Relaxed surfaces of SrRh4Sb2 (P42/mnm)

Miller indices refer to the conventional cell with roughly a = 8.2 Å, c = 4.1 Å. A slab's termination, or an adsorbate's site, needn't be the most stable one. Unless it was free, the lattice is the bulk crystal's, which may come from another functional.

A (221) slab (64 Rh, 32 Sb and 16 Sr atoms), relaxed in RPBE:
112
Lattice="11.6137 0 0 -0.0407 20.1389 0 0 0 24.888" pbc="T T F"
Sr 11.088 19.848 7.541
Sb 7.218 17.625 7.726
Sb 1.402 7.528 7.834
Sb 0.071 2.945 8.786
Rh 3.798 7 8.807
Rh 2.141 9.883 8.786
Rh 9.613 17.171 8.773
Sb 2.564 18.737 8.815
Rh 8.015 19.915 8.787
Sb 8.409 8.585 8.871
Sb 5.819 13.1 8.899
Rh 7.591 15.21 8.935
Sr 4.335 16.003 8.918
Rh 5.307 19.16 8.932
Rh 1.799 5.101 8.95
Sr 10.215 5.862 8.98
Rh 11.114 9.073 8.954
Rh 9.111 2.264 9.104
Rh 6.524 6.72 9.142
Rh 3.253 12.381 9.139
Rh 0.677 16.842 9.103
Rh 6.379 1.795 9.397
Rh 4.74 4.592 9.431
Rh 0.51 11.89 9.418
Sr 8.878 11.852 9.413
Rh 10.52 14.701 9.385
Sr 3.103 1.804 9.537
Sb 7.356 4.233 9.62
Sb 1.507 14.336 9.618
Sb 4.382 9.266 9.951
Sb 9.957 19.201 10.415
Rh 10.996 1.482 10.927
Rh 6.774 8.782 10.955
Rh 5.147 11.578 10.98
Rh 0.935 18.843 10.957
Rh 2.429 10.94 11.24
Sr 7.124 17.557 11.153
Sb 5.565 0.209 11.268
Rh 8.249 0.896 11.271
Rh 0.37 4.067 11.344
Sb 2.95 4.746 11.282
Rh 4.883 6.731 11.252
Sr 1.478 7.586 11.299
Sb 11.349 10.269 11.268
Sb 8.736 14.769 11.253
Rh 10.66 16.763 11.259
Rh 9.508 8.337 11.372
Rh 6.139 14.17 11.391
Rh 3.677 18.429 11.358
Rh 9.227 3.542 11.558
Rh 7.668 6.219 11.578
Rh 3.378 13.619 11.578
Rh 1.836 16.295 11.556
Sr 5.789 3.358 12.449
Sb 10.145 5.862 12.402
Sr 11.57 13.408 12.439
Sb 4.307 15.946 12.392
Sb 1.439 0.821 12.496
Sb 7.215 10.905 12.486
Rh 3.91 0.472 13.332
Rh 2.368 3.147 13.31
Rh 9.692 10.548 13.31
Rh 8.133 13.225 13.33
Rh 11.22 2.596 13.497
Rh 7.852 8.43 13.516
Rh 5.376 12.7 13.544
Rh 2.028 18.477 13.53
Rh 6.699 0.003 13.629
Sb 8.624 1.998 13.635
Rh 3.317 5.827 13.648
Sb 6.011 6.498 13.62
Sr 4.267 9.181 13.589
Rh 0.863 10.035 13.636
Sb 2.796 12.021 13.606
Rh 9.11 15.871 13.617
Sb 0.18 16.557 13.62
Sr 10.195 19.348 13.735
Rh 0.599 5.189 13.908
Rh 10.585 7.985 13.934
Rh 4.771 18.063 13.931
Rh 6.363 15.284 13.961
Sb 7.362 17.705 14.473
Sb 1.364 7.501 14.937
Sb 4.239 2.431 15.27
Sb 10.003 12.533 15.268
Sr 2.643 14.962 15.351
Rh 6.839 2.066 15.503
Rh 5.236 4.876 15.47
Sr 8.482 4.915 15.475
Rh 1.006 12.175 15.457
Rh 10.98 14.971 15.491
Rh 2.492 4.386 15.749
Rh 10.835 10.047 15.746
Rh 8.249 14.503 15.784
Rh 5.028 20.064 15.785
Rh 6.245 7.694 15.934
Sr 7.145 10.904 15.908
Rh 3.947 11.666 15.938
Sr 1.411 0.764 15.97
Rh 9.768 1.557 15.953
Sb 11.541 3.666 15.989
Sb 8.95 8.181 16.017
Rh 0.399 17.745 15.956
Rh 3.605 6.883 16.102
Rh 1.948 9.767 16.081
Sb 5.675 13.821 16.102
Rh 9.304 16.99 16.101
Sb 3.141 18.169 16.073
Rh 7.706 19.735 16.115
Sb 4.344 9.239 17.054
Sb 10.101 19.281 17.162
Sr 6.231 17.057 17.347

A (221) slab with H added as an adsorbate (1 H, 64 Rh, 32 Sb and 16 Sr atoms), relaxed in RPBE with the first 77 atoms held:
113
Lattice="11.6137 0 0 -0.0407 20.1389 0 0 0 24.888" pbc="T T F"
Sr 11.088 19.848 6.291
Sb 7.218 17.625 6.476
Sb 1.402 7.528 6.584
Sb 0.071 2.945 7.536
Rh 2.141 9.883 7.536
Rh 9.613 17.171 7.523
Rh 8.015 19.915 7.537
Rh 3.798 7 7.557
Sb 8.409 8.585 7.621
Sb 5.819 13.1 7.649
Sb 2.564 18.737 7.565
Rh 1.799 5.101 7.7
Sr 10.215 5.862 7.73
Rh 11.114 9.073 7.704
Rh 7.591 15.21 7.685
Sr 4.335 16.003 7.668
Rh 5.307 19.16 7.682
Rh 9.111 2.264 7.854
Rh 6.524 6.72 7.892
Rh 3.253 12.381 7.889
Rh 0.677 16.842 7.853
Rh 6.379 1.795 8.147
Rh 10.52 14.701 8.135
Rh 4.74 4.592 8.181
Rh 0.51 11.89 8.168
Sr 8.878 11.852 8.163
Sr 3.103 1.804 8.287
Sb 7.356 4.233 8.37
Sb 1.507 14.336 8.368
Sb 4.382 9.266 8.701
Sb 9.957 19.201 9.165
Rh 10.996 1.482 9.677
Rh 6.774 8.782 9.705
Rh 5.147 11.578 9.73
Rh 0.935 18.843 9.707
Sr 7.124 17.557 9.903
Sb 5.565 0.209 10.018
Rh 8.249 0.896 10.021
Sb 2.95 4.746 10.032
Rh 4.883 6.731 10.002
Sr 1.478 7.586 10.049
Sb 11.349 10.269 10.018
Rh 2.429 10.94 9.99
Sb 8.736 14.769 10.003
Rh 10.66 16.763 10.009
Rh 0.37 4.067 10.094
Rh 9.508 8.337 10.122
Rh 6.139 14.17 10.141
Rh 3.677 18.429 10.108
Rh 9.227 3.542 10.308
Rh 7.668 6.219 10.328
Rh 3.378 13.619 10.328
Rh 1.836 16.295 10.306
Sb 4.307 15.946 11.142
Sb 1.439 0.821 11.246
Sr 5.789 3.358 11.199
Sb 10.145 5.862 11.152
Sb 7.215 10.905 11.236
Sr 11.57 13.408 11.189
Rh 3.91 0.472 12.082
Rh 2.368 3.147 12.06
Rh 9.692 10.548 12.06
Rh 8.133 13.225 12.08
Rh 11.22 2.596 12.247
Rh 7.852 8.43 12.266
Sr 4.267 9.181 12.339
Rh 5.376 12.7 12.294
Rh 2.028 18.477 12.28
Rh 6.699 0.003 12.379
Sb 8.624 1.998 12.385
Rh 3.317 5.827 12.398
Sb 6.011 6.498 12.37
Rh 0.863 10.035 12.386
Sb 2.796 12.021 12.356
Rh 9.11 15.871 12.367
Sb 0.18 16.557 12.37
Sr 10.195 19.348 12.485
Rh 0.593 5.191 12.671
Rh 10.586 7.982 12.695
Rh 6.365 15.286 12.708
Rh 4.775 18.062 12.682
Sb 7.363 17.709 13.226
Sb 1.369 7.497 13.697
Sb 4.2 2.408 13.991
Sb 10.003 12.541 14.017
Sr 8.616 4.992 14.108
Sr 2.633 14.962 14.112
Rh 5.289 4.829 14.242
Rh 1.008 12.178 14.208
Rh 10.976 14.979 14.248
Rh 6.82 2.138 14.274
Rh 2.505 4.39 14.504
Rh 10.838 10.06 14.495
Rh 8.244 14.504 14.535
Rh 5.031 20.065 14.538
Sr 1.398 0.739 14.733
Rh 9.777 1.548 14.697
Sb 11.57 3.644 14.749
Rh 6.25 7.712 14.678
Sr 7.135 10.921 14.659
Rh 3.942 11.674 14.692
Rh 0.394 17.736 14.709
Rh 3.627 6.875 14.84
Sb 8.948 8.215 14.778
Rh 1.947 9.768 14.831
Sb 3.144 18.167 14.819
H 6.595 3.798 14.9
Sb 5.668 13.833 14.851
Rh 9.293 16.994 14.857
Rh 7.702 19.755 14.858
Sb 4.343 9.242 15.799
Sb 10.098 19.279 15.914
Sr 6.236 17.072 16.105

A (221) slab with H added as an adsorbate (1 H, 64 Rh, 32 Sb and 16 Sr atoms), relaxed in RPBE with the first 77 atoms held:
113
Lattice="11.6137 0 0 -0.0407 20.1389 0 0 0 24.888" pbc="T T F"
Sr 11.088 19.848 6.291
Sb 7.218 17.625 6.476
Sb 1.402 7.528 6.584
Sb 0.071 2.945 7.536
Rh 2.141 9.883 7.536
Rh 9.613 17.171 7.523
Rh 8.015 19.915 7.537
Rh 3.798 7 7.557
Sb 8.409 8.585 7.621
Sb 5.819 13.1 7.649
Sb 2.564 18.737 7.565
Rh 1.799 5.101 7.7
Sr 10.215 5.862 7.73
Rh 11.114 9.073 7.704
Rh 7.591 15.21 7.685
Sr 4.335 16.003 7.668
Rh 5.307 19.16 7.682
Rh 9.111 2.264 7.854
Rh 6.524 6.72 7.892
Rh 3.253 12.381 7.889
Rh 0.677 16.842 7.853
Rh 6.379 1.795 8.147
Rh 10.52 14.701 8.135
Rh 4.74 4.592 8.181
Rh 0.51 11.89 8.168
Sr 8.878 11.852 8.163
Sr 3.103 1.804 8.287
Sb 7.356 4.233 8.37
Sb 1.507 14.336 8.368
Sb 4.382 9.266 8.701
Sb 9.957 19.201 9.165
Rh 10.996 1.482 9.677
Rh 6.774 8.782 9.705
Rh 5.147 11.578 9.73
Rh 0.935 18.843 9.707
Sr 7.124 17.557 9.903
Sb 5.565 0.209 10.018
Rh 8.249 0.896 10.021
Sb 2.95 4.746 10.032
Rh 4.883 6.731 10.002
Sr 1.478 7.586 10.049
Sb 11.349 10.269 10.018
Rh 2.429 10.94 9.99
Sb 8.736 14.769 10.003
Rh 10.66 16.763 10.009
Rh 0.37 4.067 10.094
Rh 9.508 8.337 10.122
Rh 6.139 14.17 10.141
Rh 3.677 18.429 10.108
Rh 9.227 3.542 10.308
Rh 7.668 6.219 10.328
Rh 3.378 13.619 10.328
Rh 1.836 16.295 10.306
Sb 4.307 15.946 11.142
Sb 1.439 0.821 11.246
Sr 5.789 3.358 11.199
Sb 10.145 5.862 11.152
Sb 7.215 10.905 11.236
Sr 11.57 13.408 11.189
Rh 3.91 0.472 12.082
Rh 2.368 3.147 12.06
Rh 9.692 10.548 12.06
Rh 8.133 13.225 12.08
Rh 11.22 2.596 12.247
Rh 7.852 8.43 12.266
Sr 4.267 9.181 12.339
Rh 5.376 12.7 12.294
Rh 2.028 18.477 12.28
Rh 6.699 0.003 12.379
Sb 8.624 1.998 12.385
Rh 3.317 5.827 12.398
Sb 6.011 6.498 12.37
Rh 0.863 10.035 12.386
Sb 2.796 12.021 12.356
Rh 9.11 15.871 12.367
Sb 0.18 16.557 12.37
Sr 10.195 19.348 12.485
Rh 0.601 5.193 12.657
Rh 10.585 7.984 12.684
Rh 6.364 15.282 12.713
Rh 4.769 18.064 12.679
Sb 7.356 17.699 13.221
Sb 1.365 7.507 13.687
Sb 4.246 2.432 14.018
Sb 9.987 12.526 14.008
Sr 2.614 14.954 14.143
Rh 5.235 4.879 14.22
Sr 8.48 4.917 14.224
Rh 0.993 12.176 14.192
Rh 6.845 2.067 14.257
Rh 11.003 14.933 14.265
Rh 2.494 4.386 14.497
Rh 10.833 10.048 14.494
Rh 8.236 14.498 14.541
Rh 5.036 20.062 14.533
Sr 1.418 0.786 14.722
Rh 9.766 1.587 14.704
Sb 11.541 3.681 14.738
Rh 6.244 7.69 14.686
Sr 7.135 10.903 14.658
Rh 3.95 11.672 14.688
Rh 0.418 17.713 14.736
Sb 8.949 8.182 14.766
Rh 1.943 9.777 14.83
Sb 3.137 18.179 14.809
Rh 3.603 6.884 14.851
Sb 5.672 13.825 14.851
Rh 9.277 17.046 14.892
Rh 7.721 19.738 14.855
H 10.945 16.361 15.413
Sb 4.341 9.241 15.8
Sb 10.114 19.335 15.919
Sr 6.228 17.073 16.101

A (221) slab with H added as an adsorbate (1 H, 64 Rh, 32 Sb and 16 Sr atoms), relaxed in RPBE with the first 77 atoms held:
113
Lattice="11.6137 0 0 -0.0407 20.1389 0 0 0 24.888" pbc="T T F"
Sr 11.088 19.848 6.291
Sb 7.218 17.625 6.476
Sb 1.402 7.528 6.584
Sb 0.071 2.945 7.536
Rh 2.141 9.883 7.536
Rh 9.613 17.171 7.523
Rh 8.015 19.915 7.537
Rh 3.798 7 7.557
Sb 8.409 8.585 7.621
Sb 5.819 13.1 7.649
Sb 2.564 18.737 7.565
Rh 1.799 5.101 7.7
Sr 10.215 5.862 7.73
Rh 11.114 9.073 7.704
Rh 7.591 15.21 7.685
Sr 4.335 16.003 7.668
Rh 5.307 19.16 7.682
Rh 9.111 2.264 7.854
Rh 6.524 6.72 7.892
Rh 3.253 12.381 7.889
Rh 0.677 16.842 7.853
Rh 6.379 1.795 8.147
Rh 10.52 14.701 8.135
Rh 4.74 4.592 8.181
Rh 0.51 11.89 8.168
Sr 8.878 11.852 8.163
Sr 3.103 1.804 8.287
Sb 7.356 4.233 8.37
Sb 1.507 14.336 8.368
Sb 4.382 9.266 8.701
Sb 9.957 19.201 9.165
Rh 10.996 1.482 9.677
Rh 6.774 8.782 9.705
Rh 5.147 11.578 9.73
Rh 0.935 18.843 9.707
Sr 7.124 17.557 9.903
Sb 5.565 0.209 10.018
Rh 8.249 0.896 10.021
Sb 2.95 4.746 10.032
Rh 4.883 6.731 10.002
Sr 1.478 7.586 10.049
Sb 11.349 10.269 10.018
Rh 2.429 10.94 9.99
Sb 8.736 14.769 10.003
Rh 10.66 16.763 10.009
Rh 0.37 4.067 10.094
Rh 9.508 8.337 10.122
Rh 6.139 14.17 10.141
Rh 3.677 18.429 10.108
Rh 9.227 3.542 10.308
Rh 7.668 6.219 10.328
Rh 3.378 13.619 10.328
Rh 1.836 16.295 10.306
Sb 4.307 15.946 11.142
Sb 1.439 0.821 11.246
Sr 5.789 3.358 11.199
Sb 10.145 5.862 11.152
Sb 7.215 10.905 11.236
Sr 11.57 13.408 11.189
Rh 3.91 0.472 12.082
Rh 2.368 3.147 12.06
Rh 9.692 10.548 12.06
Rh 8.133 13.225 12.08
Rh 11.22 2.596 12.247
Rh 7.852 8.43 12.266
Sr 4.267 9.181 12.339
Rh 5.376 12.7 12.294
Rh 2.028 18.477 12.28
Rh 6.699 0.003 12.379
Sb 8.624 1.998 12.385
Rh 3.317 5.827 12.398
Sb 6.011 6.498 12.37
Rh 0.863 10.035 12.386
Sb 2.796 12.021 12.356
Rh 9.11 15.871 12.367
Sb 0.18 16.557 12.37
Sr 10.195 19.348 12.485
Rh 0.598 5.185 12.658
Rh 10.583 7.981 12.685
Rh 6.364 15.286 12.71
Rh 4.769 18.064 12.681
Sb 7.364 17.709 13.214
Sb 1.364 7.496 13.679
Sb 4.24 2.427 14.02
Sb 10.015 12.515 14.01
Sr 2.625 14.964 14.102
Rh 6.84 2.072 14.249
Rh 5.236 4.875 14.218
Sr 8.485 4.917 14.218
Rh 1.016 12.164 14.213
Rh 10.99 14.954 14.227
Rh 2.495 4.384 14.5
Rh 10.84 10.037 14.499
Rh 8.235 14.446 14.546
Rh 5.034 20.06 14.535
Sr 1.417 0.764 14.719
Rh 9.769 1.568 14.706
Sb 11.545 3.667 14.738
Rh 6.243 7.691 14.683
Sr 7.147 10.906 14.662
Rh 3.937 11.652 14.687
Rh 0.404 17.763 14.699
Sb 8.949 8.181 14.768
Rh 1.944 9.751 14.836
Sb 5.646 13.802 14.84
Sb 3.146 18.167 14.823
Rh 7.719 19.743 14.847
Rh 3.604 6.881 14.852
Rh 9.305 16.988 14.892
Sb 4.344 9.233 15.808
H 8.63 15.616 15.81
Sb 10.114 19.296 15.902
Sr 6.247 17.004 16.076

A (211) slab (24 Rh, 12 Sb and 6 Sr atoms), relaxed in RPBE:
42
Lattice="9.1911 0 0 -3.6559 11.0233 0 0 0 22.5504" pbc="T T F"
Sb 4.905 1.713 7.728
Sb 0.075 1.493 7.881
Rh 2.584 10.455 7.909
Sr 5.396 4.971 8.147
Rh 4.011 7.969 8.213
Rh 2.45 2.736 8.415
Sr -0.928 10.49 8.555
Rh 2.082 5.657 8.714
Rh 0.003 3.978 8.768
Sb 1.516 8.247 8.836
Rh -0.543 6.588 9.014
Rh 7.021 1.662 9.33
Sb 6.373 7.955 9.255
Rh 4.891 10.368 9.35
Rh 4.461 1.883 10.453
Rh 2.231 10.455 10.541
Sb 3.016 4.133 10.569
Sb 7.426 3.939 10.688
Rh 0.597 5.265 11.096
Rh 0.206 8.156 11.183
Sr 0.94 1.814 11.275
Sr 3.707 7.326 11.275
Rh -1.983 6.496 11.367
Rh -2.374 9.387 11.454
Sb -0.012 10.712 11.862
Rh 5.183 4.197 12.01
Sb 4.398 10.519 11.982
Rh 6.609 1.746 12.097
Rh 4.049 1.966 13.22
Rh 2.523 4.284 13.2
Sb 1.042 6.697 13.296
Rh -1.234 8.064 13.536
Sb 5.899 6.405 13.715
Rh 5.332 8.995 13.837
Rh -1.78 10.674 13.782
Sr -0.848 4.162 13.996
Rh 8.62 0.893 14.135
Rh 3.403 6.683 14.337
Sr 2.019 9.681 14.404
Rh 4.831 4.197 14.641
Sb 1.805 2.136 14.669
Sb 6.166 1.916 14.823

A (211) slab with H added as an adsorbate (1 H, 24 Rh, 12 Sb and 6 Sr atoms), relaxed in RPBE with the first 23 atoms held:
43
Lattice="9.1911 0 0 -3.6559 11.0233 0 0 0 22.5504" pbc="T T F"
Sb 4.905 1.713 6.478
Sb 0.075 1.493 6.631
Rh 2.584 10.455 6.659
Sr 5.396 4.971 6.897
Rh 4.011 7.969 6.963
Rh 2.45 2.736 7.165
Sr -0.928 10.49 7.305
Rh 0.003 3.978 7.518
Rh 2.082 5.657 7.464
Sb 1.516 8.247 7.586
Rh -0.543 6.588 7.764
Sb 6.373 7.955 8.005
Rh 7.021 1.662 8.08
Rh 4.891 10.368 8.1
Rh 4.461 1.883 9.203
Sb 3.016 4.133 9.319
Rh 2.231 10.455 9.291
Sb 7.426 3.939 9.438
Rh 0.597 5.265 9.846
Rh 0.206 8.156 9.933
Sr 0.94 1.814 10.025
Sr 3.707 7.326 10.025
Rh -1.983 6.496 10.117
Rh -2.396 9.376 10.208
Sb -0.031 10.717 10.592
Rh 6.61 1.745 10.847
Rh 5.185 4.196 10.767
Sb 4.403 10.512 10.75
Rh 4.048 1.967 11.966
Rh 2.529 4.3 11.959
Sb 1.044 6.68 12.048
Rh -1.23 8.057 12.29
Sb 5.912 6.376 12.446
Rh -1.781 10.663 12.527
Rh 5.307 8.974 12.647
Sr -0.835 4.152 12.762
Rh 8.632 0.908 12.883
Rh 3.421 6.722 13.09
Sr 1.891 9.719 13.141
Sb 1.82 2.131 13.429
Rh 4.826 4.189 13.402
Sb 6.174 1.915 13.574
H 3.968 8.305 13.661

A (211) slab with H added as an adsorbate (1 H, 24 Rh, 12 Sb and 6 Sr atoms), relaxed in RPBE with the first 23 atoms held:
43
Lattice="9.1911 0 0 -3.6559 11.0233 0 0 0 22.5504" pbc="T T F"
Sb 4.905 1.713 6.478
Sb 0.075 1.493 6.631
Rh 2.584 10.455 6.659
Sr 5.396 4.971 6.897
Rh 4.011 7.969 6.963
Rh 2.45 2.736 7.165
Sr -0.928 10.49 7.305
Rh 0.003 3.978 7.518
Rh 2.082 5.657 7.464
Sb 1.516 8.247 7.586
Rh -0.543 6.588 7.764
Sb 6.373 7.955 8.005
Rh 7.021 1.662 8.08
Rh 4.891 10.368 8.1
Rh 4.461 1.883 9.203
Sb 3.016 4.133 9.319
Rh 2.231 10.455 9.291
Sb 7.426 3.939 9.438
Rh 0.597 5.265 9.846
Rh 0.206 8.156 9.933
Sr 0.94 1.814 10.025
Sr 3.707 7.326 10.025
Rh -1.983 6.496 10.117
Rh -2.376 9.391 10.207
Sb 0 10.706 10.609
Rh 6.622 1.745 10.847
Rh 5.185 4.191 10.755
Sb 4.399 10.513 10.75
Rh 2.523 4.293 11.938
Rh 4.044 1.962 11.977
Sb 1.043 6.708 12.046
Rh -1.228 8.059 12.289
Sb 5.906 6.392 12.456
Rh 5.298 8.961 12.637
Rh -1.726 10.715 12.561
Sr -0.841 4.184 12.75
Rh 8.612 0.879 12.927
Rh 3.408 6.697 13.064
Sr 2.029 9.687 13.175
Sb 1.816 2.182 13.433
Rh 4.823 4.199 13.386
H -3.295 10.427 13.532
Sb 6.175 1.931 13.56

A (211) slab with H added as an adsorbate (1 H, 24 Rh, 12 Sb and 6 Sr atoms), relaxed in RPBE with the first 23 atoms held:
43
Lattice="9.1911 0 0 -3.6559 11.0233 0 0 0 22.5504" pbc="T T F"
Sb 4.905 1.713 6.478
Sb 0.075 1.493 6.631
Rh 2.584 10.455 6.659
Sr 5.396 4.971 6.897
Rh 4.011 7.969 6.963
Rh 2.45 2.736 7.165
Sr -0.928 10.49 7.305
Rh 0.003 3.978 7.518
Rh 2.082 5.657 7.464
Sb 1.516 8.247 7.586
Rh -0.543 6.588 7.764
Sb 6.373 7.955 8.005
Rh 7.021 1.662 8.08
Rh 4.891 10.368 8.1
Rh 4.461 1.883 9.203
Sb 3.016 4.133 9.319
Rh 2.231 10.455 9.291
Sb 7.426 3.939 9.438
Rh 0.597 5.265 9.846
Rh 0.206 8.156 9.933
Sr 0.94 1.814 10.025
Sr 3.707 7.326 10.025
Rh -1.983 6.496 10.117
Rh -2.368 9.394 10.203
Sb -0.002 10.709 10.623
Rh 5.185 4.242 10.73
Sb 4.394 10.521 10.731
Rh 6.609 1.751 10.842
Rh 4.064 1.983 11.955
Rh 2.572 4.306 11.967
Sb 1.033 6.672 12.046
Rh -1.244 8.048 12.286
Sb 5.855 6.419 12.42
Rh -1.771 10.663 12.542
Rh 5.326 9.005 12.592
Sr -0.894 4.177 12.825
Rh 8.652 0.894 12.88
Rh 3.389 6.722 13.112
Sr 2.005 9.634 13.165
Sb 1.824 2.152 13.393
Rh 4.989 4.17 13.451
Sb 6.182 1.838 13.554
H 5.854 4.556 14.746

A (221) slab with H added as an adsorbate (1 H, 64 Rh, 32 Sb and 16 Sr atoms), relaxed in RPBE with the first 57 atoms held:
113
Lattice="11.6137 0 0 -0.0407 20.1389 0 0 0 24.888" pbc="T T F"
Sr 11.088 19.848 6.291
Sb 7.218 17.625 6.476
Sb 1.402 7.528 6.584
Sb 0.071 2.945 7.536
Rh 2.141 9.883 7.536
Rh 9.613 17.171 7.523
Rh 8.015 19.915 7.537
Rh 3.798 7 7.557
Sb 8.409 8.585 7.621
Sb 5.819 13.1 7.649
Sb 2.564 18.737 7.565
Rh 1.799 5.101 7.7
Sr 10.215 5.862 7.73
Rh 11.114 9.073 7.704
Rh 7.591 15.21 7.685
Sr 4.335 16.003 7.668
Rh 5.307 19.16 7.682
Rh 9.111 2.264 7.854
Rh 6.524 6.72 7.892
Rh 3.253 12.381 7.889
Rh 0.677 16.842 7.853
Rh 6.379 1.795 8.147
Rh 10.52 14.701 8.135
Rh 4.74 4.592 8.181
Rh 0.51 11.89 8.168
Sr 8.878 11.852 8.163
Sr 3.103 1.804 8.287
Sb 7.356 4.233 8.37
Sb 1.507 14.336 8.368
Sb 4.382 9.266 8.701
Sb 9.957 19.201 9.165
Rh 10.996 1.482 9.677
Rh 6.774 8.782 9.705
Rh 5.147 11.578 9.73
Rh 0.935 18.843 9.707
Sr 7.124 17.557 9.903
Sb 5.565 0.209 10.018
Rh 8.249 0.896 10.021
Sb 2.95 4.746 10.032
Rh 4.883 6.731 10.002
Sr 1.478 7.586 10.049
Sb 11.349 10.269 10.018
Rh 2.429 10.94 9.99
Sb 8.736 14.769 10.003
Rh 10.66 16.763 10.009
Rh 0.37 4.067 10.094
Rh 9.508 8.337 10.122
Rh 6.139 14.17 10.141
Rh 3.677 18.429 10.108
Rh 9.227 3.542 10.308
Rh 7.668 6.219 10.328
Rh 3.378 13.619 10.328
Rh 1.836 16.295 10.306
Sb 4.307 15.946 11.142
Sr 5.789 3.358 11.199
Sb 10.145 5.862 11.152
Sr 11.57 13.408 11.189
Sb 1.438 0.821 11.244
Sb 7.211 10.904 11.241
Rh 3.907 0.466 12.077
Rh 2.368 3.15 12.056
Rh 9.688 10.547 12.06
Rh 8.133 13.226 12.082
Rh 11.221 2.596 12.246
Rh 7.836 8.432 12.268
Sr 4.271 9.178 12.336
Rh 5.376 12.706 12.294
Rh 2.026 18.475 12.278
Rh 6.699 0 12.376
Sb 8.626 1.999 12.385
Rh 3.321 5.837 12.4
Sb 6.011 6.485 12.384
Rh 0.855 10.041 12.387
Sb 2.795 12.021 12.356
Rh 9.113 15.869 12.368
Sb 0.182 16.556 12.368
Sr 10.197 19.349 12.485
Rh 0.598 5.188 12.661
Rh 10.574 7.987 12.685
Rh 6.366 15.287 12.708
Rh 4.771 18.061 12.68
Sb 7.363 17.705 13.223
Sb 1.345 7.501 13.683
Sb 4.224 2.424 14.008
Sb 10.013 12.534 14.016
Sr 2.638 14.962 14.111
Rh 6.827 2.063 14.239
Rh 1.015 12.174 14.214
Rh 10.981 14.976 14.244
Rh 5.25 4.843 14.266
Sr 8.457 4.902 14.27
Rh 2.478 4.377 14.501
Rh 10.84 10.043 14.496
Rh 8.251 14.501 14.533
Rh 5.025 20.065 14.529
Sr 1.401 0.763 14.721
Rh 9.77 1.563 14.703
Sb 11.537 3.669 14.737
Rh 6.259 7.651 14.726
Sr 7.155 10.935 14.661
Rh 3.948 11.694 14.689
Rh 0.399 17.739 14.708
Sb 8.935 8.194 14.76
Rh 1.968 9.765 14.818
Sb 3.139 18.171 14.819
Rh 3.561 6.935 14.893
Sb 5.676 13.841 14.853
Rh 9.301 16.992 14.853
Rh 7.705 19.741 14.859
H 5.275 6.278 15.415
Sb 4.359 9.283 15.803
Sb 10.099 19.282 15.908
Sr 6.228 17.076 16.1

A (221) slab with O2H added as an adsorbate (1 H, 2 O, 64 Rh, 32 Sb and 16 Sr atoms), relaxed in RPBE with the first 57 atoms held:
115
Lattice="11.6137 0 0 -0.0407 20.1389 0 0 0 24.888" pbc="T T F"
Sr 11.088 19.848 6.291
Sb 7.218 17.625 6.476
Sb 1.402 7.528 6.584
Sb 0.071 2.945 7.536
Rh 2.141 9.883 7.536
Rh 9.613 17.171 7.523
Rh 8.015 19.915 7.537
Rh 3.798 7 7.557
Sb 8.409 8.585 7.621
Sb 5.819 13.1 7.649
Sb 2.564 18.737 7.565
Rh 1.799 5.101 7.7
Sr 10.215 5.862 7.73
Rh 11.114 9.073 7.704
Rh 7.591 15.21 7.685
Sr 4.335 16.003 7.668
Rh 5.307 19.16 7.682
Rh 9.111 2.264 7.854
Rh 6.524 6.72 7.892
Rh 3.253 12.381 7.889
Rh 0.677 16.842 7.853
Rh 6.379 1.795 8.147
Rh 10.52 14.701 8.135
Rh 4.74 4.592 8.181
Rh 0.51 11.89 8.168
Sr 8.878 11.852 8.163
Sr 3.103 1.804 8.287
Sb 7.356 4.233 8.37
Sb 1.507 14.336 8.368
Sb 4.382 9.266 8.701
Sb 9.957 19.201 9.165
Rh 10.996 1.482 9.677
Rh 6.774 8.782 9.705
Rh 5.147 11.578 9.73
Rh 0.935 18.843 9.707
Sr 7.124 17.557 9.903
Sb 5.565 0.209 10.018
Rh 8.249 0.896 10.021
Sb 2.95 4.746 10.032
Rh 4.883 6.731 10.002
Sr 1.478 7.586 10.049
Sb 11.349 10.269 10.018
Rh 2.429 10.94 9.99
Sb 8.736 14.769 10.003
Rh 10.66 16.763 10.009
Rh 0.37 4.067 10.094
Rh 9.508 8.337 10.122
Rh 6.139 14.17 10.141
Rh 3.677 18.429 10.108
Rh 9.227 3.542 10.308
Rh 7.668 6.219 10.328
Rh 3.378 13.619 10.328
Rh 1.836 16.295 10.306
Sb 4.307 15.946 11.142
Sr 5.789 3.358 11.199
Sb 10.145 5.862 11.152
Sr 11.57 13.408 11.189
Sb 1.429 0.832 11.244
Sb 7.224 10.898 11.233
Rh 3.907 0.486 12.067
Rh 2.367 3.152 12.064
Rh 9.697 10.543 12.06
Rh 8.143 13.221 12.066
Rh 2 18.501 12.24
Rh 11.217 2.602 12.251
Rh 7.854 8.426 12.265
Sr 4.247 9.229 12.335
Rh 5.384 12.668 12.259
Sb 8.636 1.973 12.382
Rh 3.31 5.832 12.395
Sb 5.994 6.516 12.372
Rh 0.884 10.042 12.382
Sb 2.773 12.121 12.392
Rh 9.127 15.903 12.369
Sb 0.262 16.486 12.408
Rh 6.671 20.121 12.382
Sr 10.179 19.276 12.484
Rh 4.77 18.068 12.643
Rh 0.596 5.193 12.657
Rh 10.591 7.987 12.681
Rh 6.383 15.286 12.664
Sb 7.314 17.672 13.336
Sb 1.368 7.508 13.678
Sb 4.23 2.426 14.02
Sb 9.984 12.526 14.019
Rh 6.832 2.052 14.235
Rh 5.228 4.872 14.211
Sr 8.465 4.906 14.208
Rh 0.98 12.178 14.243
Rh 10.961 14.954 14.277
Rh 2.484 4.392 14.499
Rh 10.836 10.047 14.495
Rh 8.225 14.492 14.521
Rh 5.004 20.048 14.519
Sr 1.383 0.785 14.719
Rh 9.764 1.543 14.707
Sb 11.527 3.683 14.741
Rh 6.241 7.711 14.684
Sr 7.144 10.888 14.671
Rh 3.899 11.678 14.705
Sb 5.626 13.784 14.701
Rh 0.381 17.686 14.736
Sb 3.07 18.165 14.673
Rh 3.607 6.888 14.846
Sb 8.958 8.172 14.762
Rh 1.926 9.767 14.848
Rh 9.299 16.957 14.892
Rh 7.693 19.747 14.884
Sr 2.354 14.802 15.529
Sb 4.33 9.248 15.808
Sb 10.1 19.265 15.906
Sr 5.992 16.9 16.311
O 4.065 15.693 17.108
H 3.307 17.435 17.604
O 4.023 16.899 18.01
